Relaxed structures: I41/amd HfSiO4(101) on F-43m CdTe(110)

2 cells of HfSiO4(101) on 2 of CdTe(110), with [010] along [001]; the film is strained by +4.2% and −0.5% in the plane and −1.6% along its normal. The learned potential PET-MAD placed the film on the substrate, for up to three pairs of terminations. DFT then relaxed up to 6 Å on each side of the interface, with the rest of the substrate held and the rest of the film rigid, and the same atoms of each slab alone.

The interface (20 Cd, 20 Hf, 80 O, 20 Si and 20 Te atoms), relaxed in r2SCAN+rVV10:
160
Lattice="0 6.5269 0 -9.2304 0 0 0 0 57.6" pbc="T T F"
Te -4.618 5.041 6.947
Te -0.002 5.041 6.947
Cd -6.927 3.733 7.753
Cd -2.311 3.733 7.753
Cd -4.616 6.459 9.367
Cd -0.001 6.459 9.367
Te -6.926 1.579 9.495
Te -2.31 1.579 9.495
Cd -6.923 3.264 11.757
Cd -2.308 3.264 11.757
Te -4.615 4.895 11.757
Te 0 4.895 11.757
Cd -4.615 0 14.065
Cd 0 0 14.065
Te -6.923 1.632 14.065
Te -2.308 1.632 14.065
Cd -6.923 3.264 16.372
Cd -2.308 3.264 16.372
Te -4.615 4.895 16.372
Te 0 4.895 16.372
Cd -4.615 0 18.68
Cd 0 0 18.68
Te -6.923 1.632 18.68
Te -2.308 1.632 18.68
Cd -6.923 3.264 20.988
Cd -2.308 3.264 20.988
Te -4.615 4.895 20.988
Te 0 4.895 20.988
Cd -4.615 0 23.295
Cd 0 0 23.295
Te -6.923 1.632 23.295
Te -2.308 1.632 23.295
Te -4.668 4.762 25.463
Cd -7.089 3.24 25.569
Cd -2.251 3.292 25.631
Te -0.019 5.016 25.748
Cd -4.697 0.371 27.141
Te -2.333 1.623 27.92
Cd -9.052 0.36 27.967
Te -6.795 1.968 27.991
O -8.898 6.169 30.216
O -8.869 2.188 30.443
O -4.247 5.545 30.36
Hf -3.896 1.004 30.496
O -4.231 2.958 30.491
Hf -8.522 4.133 30.543
O -5.951 0.955 30.837
O -1.32 4.207 30.811
Si -4.859 4.275 31.146
Si -0.259 0.877 31.15
O -6.554 4.253 31.216
O -1.924 0.891 31.27
Si -5.857 0.959 32.416
Si -1.277 4.193 32.397
O -8.824 4.216 32.537
O -4.195 0.952 32.564
O -9.212 0.84 32.772
O -4.656 4.277 32.802
O -6.61 2.171 33.199
O -1.997 2.975 33.185
O -2.011 5.393 33.2
O -6.61 6.279 33.209
Hf -2.263 0.922 33.501
Hf -6.849 4.226 33.506
Hf -7.948 0.945 34.523
Hf -3.346 4.205 34.523
O -3.625 2.158 34.87
O -8.238 2.999 34.851
O -8.23 5.417 34.868
O -3.609 6.26 34.871
O -0.963 0.942 35.122
O -5.58 4.205 35.13
O -6.028 0.922 35.642
Si -4.39 0.942 35.633
Si -9.006 4.205 35.633
O -1.413 4.186 35.642
Si -0.764 0.939 36.738
O -8.357 0.963 36.73
Si -5.379 4.202 36.738
O -3.741 4.226 36.73
O -4.166 0.941 37.236
O -8.781 4.205 37.236
O -1.504 2.144 37.546
O -6.13 2.99 37.53
O -6.119 5.407 37.546
O -1.515 6.253 37.53
Hf -6.459 0.939 37.824
Hf -1.844 4.202 37.824
Hf -2.874 0.942 38.888
Hf -7.489 4.206 38.888
O -7.813 2.154 39.186
O -3.218 3 39.163
O -3.198 5.417 39.186
O -7.834 6.263 39.163
O -5.166 0.934 39.478
O -0.551 4.198 39.478
Si -8.568 0.942 39.975
O -0.976 0.922 39.984
O -5.591 4.186 39.984
Si -3.953 4.205 39.975
Si -4.942 0.939 41.08
O -3.304 0.963 41.072
O -7.919 4.226 41.072
Si -0.327 4.202 41.08
O -8.344 0.941 41.577
O -3.729 4.205 41.577
O -5.682 2.144 41.888
O -1.078 2.99 41.872
O -1.067 5.407 41.888
O -5.693 6.253 41.872
Hf -1.407 0.939 42.166
Hf -6.022 4.202 42.166
Hf -7.052 0.942 43.23
Hf -2.436 4.206 43.23
O -2.761 2.154 43.528
O -7.396 3 43.504
O -7.376 5.417 43.528
O -2.781 6.263 43.504
O -0.114 0.934 43.819
O -4.729 4.198 43.819
O -5.154 0.922 44.326
Si -3.516 0.942 44.317
Si -8.131 4.205 44.317
O -0.538 4.186 44.326
Si -9.12 0.939 45.421
O -7.482 0.963 45.413
Si -4.505 4.202 45.421
O -2.867 4.226 45.413
O -3.292 0.941 45.919
O -7.907 4.205 45.919
O -0.666 2.147 46.186
O -5.27 2.988 46.184
O -5.282 5.411 46.186
O -0.655 6.252 46.184
Hf -5.538 0.937 46.539
Hf -0.922 4.2 46.539
Hf -2.04 0.939 47.556
Hf -6.655 4.202 47.556
O -6.86 2.149 47.87
O -2.254 2.994 47.865
O -2.245 5.412 47.87
O -6.869 6.258 47.865
O -4.231 0.935 48.265
O -8.846 4.198 48.265
O -0.051 0.943 48.483
O -4.667 4.207 48.483
Si -7.602 0.941 48.658
Si -2.987 4.205 48.658
Si -4.048 0.941 49.934
O -2.358 0.941 49.863
Si -8.663 4.204 49.934
O -6.973 4.205 49.863
O -7.546 0.941 50.237
O -2.931 4.204 50.237
Hf -0.357 0.941 50.476
Hf -4.972 4.205 50.476
O -4.675 2.238 50.653
O -0.061 2.909 50.659
O -0.06 5.502 50.653
O -4.676 6.173 50.659

The strained slab of I41/amd HfSiO4(101) alone (20 Hf, 80 O and 20 Si atoms), relaxed in r2SCAN+rVV10:
120
Lattice="0 6.5269 0 -9.2304 0 0 0 0 33.6" pbc="T T F"
O -8.834 2.241 6.659
O -4.217 2.912 6.661
O -4.219 5.504 6.659
O -8.832 6.175 6.661
Hf -3.914 0.944 6.85
Hf -8.529 4.208 6.85
O -5.954 0.946 7.1
O -1.339 4.209 7.1
Si -0.225 0.945 7.395
Si -4.84 4.208 7.395
O -1.915 0.943 7.474
O -6.53 4.207 7.474
Si -5.895 0.944 8.679
Si -1.28 4.207 8.679
O -4.215 0.944 8.843
O -8.83 4.207 8.843
O -0.027 0.947 9.056
O -4.642 4.21 9.056
O -6.625 2.155 9.472
O -2.016 2.998 9.468
O -2.01 5.418 9.472
O -6.631 6.261 9.468
Hf -2.235 0.945 9.777
Hf -6.85 4.208 9.777
Hf -7.962 0.947 10.796
Hf -3.347 4.211 10.796
O -3.62 2.159 11.145
O -8.225 3.002 11.14
O -8.235 5.423 11.145
O -3.61 6.265 11.14
O -0.963 0.946 11.4
O -5.578 4.21 11.4
O -6.028 0.925 11.917
Si -4.39 0.945 11.908
Si -9.005 4.208 11.908
O -1.413 4.189 11.917
Si -0.763 0.942 13.013
O -8.356 0.966 13.005
Si -5.379 4.205 13.013
O -3.741 4.229 13.005
O -4.166 0.944 13.51
O -8.781 4.208 13.51
O -1.503 2.147 13.821
O -6.13 2.993 13.805
O -6.119 5.41 13.821
O -1.514 6.256 13.805
Hf -6.458 0.942 14.099
Hf -1.843 4.205 14.099
Hf -2.873 0.945 15.163
Hf -7.488 4.209 15.163
O -3.218 3.003 15.437
O -7.833 6.266 15.437
O -7.812 2.157 15.461
O -3.197 5.42 15.461
O -5.165 0.937 15.752
O -0.55 4.201 15.752
Si -8.568 0.945 16.25
O -0.975 0.925 16.259
O -5.59 4.189 16.259
Si -3.953 4.208 16.25
O -3.304 0.966 17.347
O -7.919 4.229 17.347
Si -4.941 0.942 17.355
Si -0.326 4.205 17.355
O -8.344 0.944 17.852
O -3.728 4.208 17.852
O -1.077 2.993 18.147
O -5.692 6.256 18.147
O -5.681 2.147 18.163
O -1.066 5.41 18.163
Hf -1.406 0.942 18.441
Hf -6.021 4.205 18.441
Hf -7.051 0.945 19.505
Hf -2.436 4.209 19.505
O -2.76 2.157 19.803
O -7.396 3.003 19.779
O -7.375 5.42 19.803
O -2.78 6.266 19.779
O -0.113 0.937 20.094
O -4.728 4.201 20.094
O -5.153 0.925 20.601
Si -3.515 0.945 20.592
Si -8.13 4.208 20.592
O -0.538 4.189 20.601
Si -9.119 0.942 21.696
O -7.481 0.966 21.689
Si -4.504 4.205 21.696
O -2.866 4.229 21.689
O -3.291 0.944 22.194
O -7.906 4.208 22.194
O -0.666 2.15 22.46
O -5.269 2.991 22.459
O -5.281 5.414 22.46
O -0.654 6.254 22.459
Hf -5.537 0.94 22.814
Hf -0.922 4.203 22.814
Hf -2.039 0.942 23.831
Hf -6.655 4.205 23.831
O -6.86 2.152 24.145
O -2.253 2.997 24.14
O -2.244 5.415 24.145
O -6.868 6.261 24.14
O -4.23 0.938 24.54
O -8.846 4.201 24.54
O -0.051 0.946 24.758
O -4.666 4.21 24.758
Si -7.602 0.944 24.933
Si -2.986 4.207 24.933
O -2.357 0.944 26.137
O -6.972 4.207 26.137
Si -4.047 0.944 26.209
Si -8.662 4.207 26.209
O -7.546 0.944 26.512
O -2.93 4.207 26.512
Hf -0.356 0.944 26.751
Hf -4.972 4.208 26.751
O -4.674 2.241 26.928
O -0.06 2.912 26.934
O -0.059 5.505 26.928
O -4.675 6.175 26.934
